Relaxed structures: Cr(110) on Ti2N(101) (anti-rutile structure)

The metal film is strained to fit the substrate, and the learned potential PET-MAD placed it. DFT then relaxed the substrate's upper half and the film's two nearest planes, with the rest of the film rigid.

The substrate's slab alone (24 N and 48 Ti atoms), relaxed in r2SCAN+rVV10:
72
Lattice="0 4.9249 0 -17.3292 0 0 0 0 27.5872" pbc="T T F"
Ti -15.796 3.407 5.503
Ti -10.02 3.407 5.503
Ti -4.244 3.407 5.503
Ti -12.914 3.975 5.5
Ti -7.138 3.975 5.5
Ti -1.361 3.975 5.5
N -14.656 0.057 5.941
N -8.88 0.057 5.941
N -3.103 0.057 5.941
N -11.767 2.407 5.941
N -5.99 2.407 5.941
N -0.214 2.407 5.941
Ti -16.399 0.906 6.745
Ti -10.623 0.906 6.745
Ti -4.846 0.906 6.745
Ti -13.51 1.556 6.743
Ti -7.734 1.556 6.743
Ti -1.957 1.556 6.743
Ti -11.686 3.438 7.863
Ti -5.91 3.438 7.863
Ti -0.134 3.438 7.863
Ti -14.575 3.948 7.863
Ti -8.798 3.948 7.863
Ti -3.022 3.948 7.863
N -16.274 0.007 8.602
N -10.498 0.007 8.602
N -4.722 0.007 8.602
N -13.387 2.455 8.602
N -7.61 2.455 8.602
N -1.834 2.455 8.602
Ti -12.151 1.001 9.362
Ti -6.374 1.001 9.362
Ti -0.598 1.001 9.362
Ti -15.039 1.462 9.362
Ti -9.263 1.462 9.362
Ti -3.486 1.462 9.362
Ti -13.305 3.443 10.426
Ti -7.529 3.443 10.426
Ti -1.752 3.443 10.426
Ti -16.194 3.942 10.426
Ti -10.417 3.942 10.426
Ti -4.641 3.942 10.426
N -14.975 2.467 11.173
N -9.198 2.467 11.173
N -3.422 2.467 11.173
N -12.087 4.918 11.172
N -6.311 4.918 11.172
N -0.534 4.918 11.172
Ti -13.802 0.957 11.902
Ti -8.026 0.957 11.902
Ti -2.249 0.957 11.902
Ti -16.69 1.504 11.902
Ti -10.914 1.504 11.902
Ti -5.138 1.504 11.902
Ti -14.84 3.352 13.039
Ti -9.064 3.352 13.039
Ti -3.287 3.352 13.039
Ti -11.952 4.034 13.038
Ti -6.175 4.034 13.038
Ti -0.399 4.034 13.038
N -16.598 2.521 13.835
N -10.822 2.521 13.835
N -5.045 2.521 13.835
N -13.71 4.864 13.835
N -7.933 4.864 13.835
N -2.157 4.864 13.835
Ti -15.473 0.929 14.258
Ti -9.696 0.929 14.258
Ti -3.92 0.929 14.258
Ti -12.587 1.533 14.256
Ti -6.811 1.533 14.256
Ti -1.034 1.533 14.256

The strained film alone (56 Cr atoms), relaxed in r2SCAN+rVV10:
56
Lattice="0 4.9249 0 -17.3292 0 0 0 0 27.5872" pbc="T T F"
Cr -3.788 0.137 16.543
Cr -16.166 0.489 16.543
Cr -11.215 0.841 16.544
Cr -6.264 1.192 16.543
Cr -1.313 1.544 16.543
Cr -13.691 1.896 16.543
Cr -8.74 2.248 16.543
Cr -3.788 2.599 16.543
Cr -16.166 2.951 16.543
Cr -11.215 3.303 16.543
Cr -6.264 3.655 16.543
Cr -1.313 4.007 16.543
Cr -13.691 4.358 16.543
Cr -8.74 4.71 16.543
Cr -12.453 0.137 18.628
Cr -7.502 0.489 18.628
Cr -2.551 0.84 18.628
Cr -14.929 1.192 18.628
Cr -9.977 1.544 18.628
Cr -5.026 1.896 18.628
Cr -0.075 2.248 18.628
Cr -12.453 2.599 18.628
Cr -7.502 2.951 18.628
Cr -2.551 3.303 18.628
Cr -14.929 3.655 18.628
Cr -9.977 4.006 18.628
Cr -5.026 4.358 18.628
Cr -0.075 4.71 18.628
Cr -3.789 0.137 20.715
Cr -16.166 0.489 20.715
Cr -11.215 0.84 20.715
Cr -6.264 1.192 20.715
Cr -1.313 1.544 20.715
Cr -13.691 1.896 20.715
Cr -8.74 2.247 20.715
Cr -3.788 2.599 20.715
Cr -16.166 2.951 20.715
Cr -11.215 3.303 20.715
Cr -6.264 3.655 20.715
Cr -1.313 4.006 20.715
Cr -13.691 4.358 20.715
Cr -8.74 4.71 20.715
Cr -12.453 0.137 22.797
Cr -7.502 0.488 22.797
Cr -2.551 0.84 22.797
Cr -14.929 1.192 22.797
Cr -9.977 1.544 22.797
Cr -5.026 1.896 22.797
Cr -0.075 2.247 22.797
Cr -12.453 2.599 22.797
Cr -7.502 2.951 22.797
Cr -2.551 3.303 22.797
Cr -14.929 3.655 22.797
Cr -9.978 4.006 22.797
Cr -5.026 4.358 22.797
Cr -0.075 4.71 22.797

The substrate's slab alone (24 N and 48 Ti atoms), relaxed in r2SCAN+rVV10:
72
Lattice="0 4.9249 0 -17.3292 0 0 0 0 27.5872" pbc="T T F"
Ti -15.796 3.407 5.503
Ti -10.02 3.407 5.503
Ti -4.244 3.407 5.503
Ti -12.914 3.975 5.5
Ti -7.138 3.975 5.5
Ti -1.361 3.975 5.5
N -14.656 0.057 5.941
N -8.88 0.057 5.941
N -3.103 0.057 5.941
N -11.767 2.407 5.941
N -5.99 2.407 5.941
N -0.214 2.407 5.941
Ti -16.399 0.906 6.745
Ti -10.623 0.906 6.745
Ti -4.846 0.906 6.745
Ti -13.51 1.556 6.743
Ti -7.734 1.556 6.743
Ti -1.957 1.556 6.743
Ti -11.686 3.438 7.863
Ti -5.91 3.438 7.863
Ti -0.134 3.438 7.863
Ti -14.575 3.948 7.863
Ti -8.798 3.948 7.863
Ti -3.022 3.948 7.863
N -16.274 0.007 8.602
N -10.498 0.007 8.602
N -4.722 0.007 8.602
N -13.387 2.455 8.602
N -7.61 2.455 8.602
N -1.834 2.455 8.602
Ti -12.151 1.001 9.362
Ti -6.374 1.001 9.362
Ti -0.598 1.001 9.362
Ti -15.039 1.462 9.362
Ti -9.263 1.462 9.362
Ti -3.486 1.462 9.362
Ti -13.312 3.449 10.421
Ti -1.758 3.447 10.417
Ti -7.533 3.451 10.415
Ti -16.197 3.937 10.415
Ti -10.425 3.937 10.418
Ti -4.645 3.939 10.421
N -14.973 2.47 11.174
N -9.195 2.477 11.174
N -3.418 2.474 11.175
N -12.084 4.911 11.177
N -6.306 4.918 11.172
N -0.53 4.909 11.174
Ti -13.765 0.985 11.921
Ti -7.986 0.994 11.912
Ti -2.216 0.984 11.916
Ti -16.657 1.472 11.909
Ti -10.872 1.469 11.922
Ti -5.103 1.482 11.92
Ti -14.866 3.391 13.015
Ti -9.087 3.406 13.014
Ti -3.315 3.391 13.018
Ti -11.986 3.985 13.023
Ti -6.199 3.995 13.01
Ti -0.421 3.985 13.016
N -16.575 2.518 13.802
N -10.802 2.523 13.799
N -5.044 2.52 13.806
N -13.712 4.872 13.805
N -7.904 4.869 13.8
N -2.14 4.852 13.796
Ti -15.426 0.966 14.319
Ti -9.622 0.98 14.318
Ti -3.844 0.968 14.306
Ti -12.517 1.489 14.313
Ti -6.751 1.493 14.321
Ti -0.969 1.481 14.312
